Relaxed structures: P21/m Nb2Se3(10-1) on Fm-3m Cu(110)

1 cell of Nb2Se3(10-1) on 4 of Cu(110), with [010] along [001]; the film is strained by +3.4% and +1.3% in the plane and −1.3% along its normal. The learned potential PET-MAD placed the film on the substrate, for up to three pairs of terminations. DFT then relaxed up to 6 Å on each side of the interface, with the rest of the substrate held and the rest of the film rigid, and the same atoms of each slab alone.

The interface (40 Cu, 8 Nb and 12 Se atoms), relaxed in r2SCAN+rVV10:
60
Lattice="0 3.5694 0 -10.0957 0 0 0 0 35.84" pbc="T T F"
Cu -8.83 1.783 6.769
Cu -6.306 1.783 6.769
Cu -3.782 1.783 6.769
Cu -1.258 1.783 6.769
Cu -10.092 3.568 7.904
Cu -7.568 3.568 7.904
Cu -5.044 3.568 7.904
Cu -2.52 3.568 7.904
Cu -8.829 1.785 9.201
Cu -6.305 1.785 9.201
Cu -3.781 1.785 9.201
Cu -1.257 1.785 9.201
Cu -10.094 0 10.436
Cu -7.57 0 10.436
Cu -5.046 0 10.436
Cu -2.523 0 10.436
Cu -8.834 1.785 11.675
Cu -6.31 1.785 11.675
Cu -3.786 1.785 11.675
Cu -1.262 1.785 11.675
Cu -7.58 0 12.943
Cu -5.052 0.001 12.934
Cu -2.522 0.001 12.936
Cu -0.004 0.001 12.95
Cu -8.846 1.786 14.185
Cu -6.328 1.785 14.177
Cu -3.788 1.786 14.166
Cu -1.259 1.786 14.194
Cu -7.588 0.002 15.448
Cu -5.07 0.001 15.416
Cu -2.53 0.001 15.44
Cu -0.002 0.002 15.481
Cu -8.845 1.786 16.721
Cu -6.312 1.787 16.724
Cu -3.828 1.786 16.659
Cu -1.286 1.787 16.721
Cu -5.092 0.001 17.9
Cu -2.594 0.002 17.86
Cu -7.558 3.568 17.888
Cu -0.028 0.005 17.978
Se -0.661 1.819 19.717
Se -3.85 0.038 19.942
Se -7.769 0.045 20.221
Nb -5.885 1.827 20.489
Nb -0.061 0.035 21.535
Nb -2.503 1.824 21.499
Nb -6.803 0.036 22.615
Se -4.95 1.821 22.869
Se -1.967 0.039 23.221
Se -8.833 1.823 23.253
Se -6.721 0.038 25.588
Se -3.516 1.822 25.744
Se -0.516 0.04 25.899
Nb -8.743 1.823 26.191
Nb -5.449 1.829 27.367
Nb -2.992 0.038 27.5
Nb -9.776 0.05 28.233
Se -7.962 1.831 28.696
Se -1.555 1.825 29.008
Se -4.916 0.046 29.152

The strained slab of P21/m Nb2Se3(10-1) alone (8 Nb and 12 Se atoms), relaxed in r2SCAN+rVV10:
20
Lattice="0 3.5694 0 -10.0957 0 0 0 0 23.04" pbc="T T F"
Se -0.622 1.834 6.834
Se -3.924 0.05 6.889
Se -7.631 0.052 7.236
Nb -5.796 1.837 7.686
Nb -2.58 1.837 8.463
Nb -10.071 0.048 8.592
Nb -6.812 0.047 9.728
Se -4.952 1.832 10.054
Se -1.945 0.051 10.179
Se -8.818 1.834 10.329
Se -6.731 0.047 12.673
Se -3.527 1.832 12.829
Se -0.526 0.049 12.984
Nb -8.753 1.833 13.275
Nb -5.46 1.838 14.452
Nb -3.002 0.048 14.585
Nb -9.786 0.059 15.318
Se -7.972 1.84 15.781
Se -1.566 1.835 16.092
Se -4.926 0.056 16.237
